Relaxed crystal structures

HfTi2Ru3 (P-3m1), relaxed in r2SCAN:
{"group": "P-3m1", "cell": {"a": 4.415, "c": 5.428}, "sites": [["Hf", "1a", 0, 0, 0], ["Ti", "2d", "1/3", "2/3", 0.3389], ["Ru", "1b", 0, 0, 0.5], ["Ru", "2d", "1/3", "2/3", 0.8258]]}

HfTi3Ir4 (I4/mmm), relaxed in r2SCAN:
{"group": "I4/mmm", "cell": {"a": 5.934, "c": 7.044}, "sites": [["Hf", "2a", 0, 0, 0], ["Ti", "2b", 0, 0, 0.5], ["Ti", "4c", 0, 0.5, 0], ["Ir", "8f", 0.25, 0.25, 0.25]]}

HfTi2Ru2Ir (P-3m1), relaxed in r2SCAN:
{"group": "P-3m1", "cell": {"a": 4.422, "c": 5.448}, "sites": [["Hf", "1a", 0, 0, 0], ["Ti", "2d", "1/3", "2/3", 0.3368], ["Ir", "1b", 0, 0, 0.5], ["Ru", "2d", "1/3", "2/3", 0.825]]}

HfTi2Ir5 (Cmmm), relaxed in OFR2:
{"group": "Cmmm", "cell": {"a": 8.064, "b": 7.404, "c": 4.041}, "sites": [["Hf", "2b", 0.5, 0, 0], ["Ti", "4h", 0.2138, 0, 0.5], ["Ir", "2a", 0, 0, 0], ["Ir", "4e", 0.25, 0.25, 0], ["Ir", "4j", 0, 0.2616, 0.5]]}

HfTi2Ir5 (Amm2), relaxed in r2SCAN:
{"group": "Amm2", "cell": {"a": 4.068, "b": 7.29, "c": 8.202}, "sites": [["Hf", "2b", 0.5, 0, 0.226], ["Ti", "2b", 0.5, 0, 0.7969], ["Ti", "2a", 0, 0, 0.5169], ["Ir", "2a", 0, 0, 1.004], ["Ir", "4d", 0, 0.2583, 0.2564], ["Ir", "4e", 0.5, 0.2825, 1.0052]]}

HfTiRuIr (Cmcm), relaxed in OFR2:
{"group": "Cmcm", "cell": {"a": 3.103, "b": 18.89, "c": 4.361}, "sites": [["Hf", "4c", 0, 0.8099, 0.25], ["Ti", "4c", 0, 0.0549, 0.25], ["Ru", "4c", 0, 0.4439, 0.25], ["Ir", "4c", 0, 0.6648, 0.25]]}

Hf2Ti2RuIr3 (Amm2), relaxed in OFR2:
{"group": "Amm2", "cell": {"a": 4.347, "b": 3.102, "c": 19.06}, "sites": [["Hf", "2a", 0, 0, 0.81], ["Hf", "2b", 0.5, 0, 0.1963], ["Ti", "2a", 0, 0, 0.0587], ["Ti", "2b", 0.5, 0, 0.9415], ["Ir", "2a", 0, 0, 0.4466], ["Ir", "2a", 0, 0, 0.6652], ["Ir", "2b", 0.5, 0, 0.5568], ["Ru", "2b", 0.5, 0, 0.3378]]}
